Relaxed structures: PtTe2 on ZrSeS

In the stack, the two sheets are strained by up to about 3% to share a cell.

The stack (Pt12S13Se13Te24Zr13), relaxed in r2SCAN+rVV10:
75
Lattice="13.5952 0 0 -6.7976 11.7738 0 0 0 23.3025" pbc="T T F"
Se 2.092 0.606 7.013
Se 12.024 1.51 7.014
Se 8.365 2.415 7.014
Se 4.707 3.322 7.014
Se 1.046 4.228 7.015
Se -2.614 5.131 7.014
Se 7.322 6.036 7.014
Se 3.66 6.943 7.014
Se 0 7.849 7.015
Se -3.658 8.754 7.013
Se 6.274 9.659 7.013
Se 2.612 10.566 7.014
Se -1.046 11.473 7.014
Zr 0 0 8.615
Zr 9.934 0.905 8.617
Zr 6.274 1.811 8.617
Zr 2.615 2.717 8.616
Zr -1.048 3.622 8.617
Zr 8.889 4.528 8.616
Zr 5.23 5.434 8.616
Zr 1.569 6.339 8.616
Zr -2.093 7.246 8.616
Zr 7.844 8.151 8.616
Zr 4.185 9.056 8.617
Zr 0.523 9.964 8.616
Zr -3.137 10.869 8.617
S 7.841 0.302 10.002
S 4.18 1.214 9.996
S 0.517 2.113 9.989
S 10.454 3.015 10
S 6.8 3.925 10
S 3.138 4.831 10.001
S -0.525 5.735 10
S 9.416 6.642 9.997
S 5.758 7.544 9.993
S 2.094 8.451 9.998
S -1.568 9.364 9.996
S -5.227 10.266 9.981
S 4.704 11.165 9.987
Te 4.846 0.167 13.474
Te 11.639 0.176 13.48
Te 1.449 2.133 13.478
Te 8.24 2.135 13.468
Te -1.956 4.096 13.471
Te 4.844 4.092 13.469
Te 1.444 6.057 13.469
Te 8.235 6.053 13.473
Te -1.957 8.015 13.472
Te 4.837 8.021 13.477
Te -5.356 9.979 13.486
Te 1.442 9.985 13.47
Pt 0.311 0.171 14.9
Pt 7.11 0.17 14.898
Pt 3.711 2.132 14.898
Pt 10.506 2.135 14.898
Pt 0.31 4.096 14.896
Pt 7.107 4.094 14.898
Pt -3.089 6.057 14.897
Pt 3.708 6.056 14.897
Pt 0.311 8.019 14.895
Pt 7.106 8.018 14.899
Pt -3.087 9.981 14.898
Pt 3.708 9.983 14.898
Te 2.577 0.17 16.322
Te 9.373 0.172 16.323
Te -0.823 2.133 16.322
Te 5.976 2.132 16.324
Te 2.577 4.094 16.321
Te 9.372 4.095 16.324
Te -0.824 6.057 16.32
Te 5.974 6.055 16.323
Te -4.223 8.018 16.322
Te 2.576 8.019 16.32
Te -0.822 9.982 16.321
Te 5.974 9.982 16.322
